Relaxed crystal structures

YCrCl6 (R3), relaxed in r2SCAN+rVV10:
{"group": "R3", "cell": {"a": 6.393, "c": 17.382}, "sites": [["Cr", "3a", 0, 0, 0], ["Y", "3a", 0, 0, 0.3308], ["Cl", "9b", 0.2941, 0.9913, 0.0799], ["Cl", "9b", 0.3006, 0.2971, 0.92]]}

BiCrCl6 (R3), relaxed in r2SCAN+rVV10:
{"group": "R3", "cell": {"a": 6.517, "c": 17.046}, "sites": [["Cr", "3a", 0, 0, 0], ["Bi", "3a", 0, 0, 0.3239], ["Cl", "9b", 0.279, 0.9725, 0.0821], ["Cl", "9b", 0.3063, 0.2752, 0.9196]]}

Rb2CrCl5 (I4mm), relaxed in r2SCAN+rVV10:
{"group": "I4mm", "cell": {"a": 7.223, "c": 9.045}, "sites": [["Cr", "2a", 0, 0, 0.032], ["Cl", "2a", 0, 0, 0.2756], ["Cl", "8c", 0.2246, 0.2246, -0.0028], ["Rb", "4b", 0, 0.5, 0.2501]]}

Rb2CrCl4 (I4/mmm), relaxed in r2SCAN+rVV10:
{"group": "I4/mmm", "cell": {"a": 7.324, "c": 8.345}, "sites": [["Cr", "2a", 0, 0, 0], ["Cl", "8h", 0.2271, 0.2271, 0], ["Rb", "4d", 0, 0.5, 0.25]]}

Rb2CrCl4 (P42/mnm), relaxed in r2SCAN+rVV10:
{"group": "P4_2/mnm", "cell": {"a": 6.519, "c": 10.563}, "sites": [["Cr", "2a", 0, 0, 0], ["Cl", "4e", 0, 0, 0.2218], ["Cl", "4f", 0.2536, 0.2536, 0], ["Rb", "4d", 0, 0.5, 0.25]]}

BiCrCl6 (P-31c), relaxed in r2SCAN+rVV10:
{"group": "P-31c", "cell": {"a": 6.516, "c": 11.539}, "sites": [["Cr", "2c", "1/3", "2/3", 0.25], ["Bi", "2a", 0, 0, 0.25], ["Cl", "12i", 0.6247, 0.6653, 0.3713]]}

CaCrCl6 (R3), relaxed in r2SCAN+rVV10:
{"group": "R3", "cell": {"a": 6.491, "c": 16.425}, "sites": [["Cr", "3a", 0, 0, 0], ["Ca", "3a", 0, 0, 0.3229], ["Cl", "9b", 0.28, 0.9845, 0.0816], ["Cl", "9b", 0.3011, 0.2748, 0.9186]]}
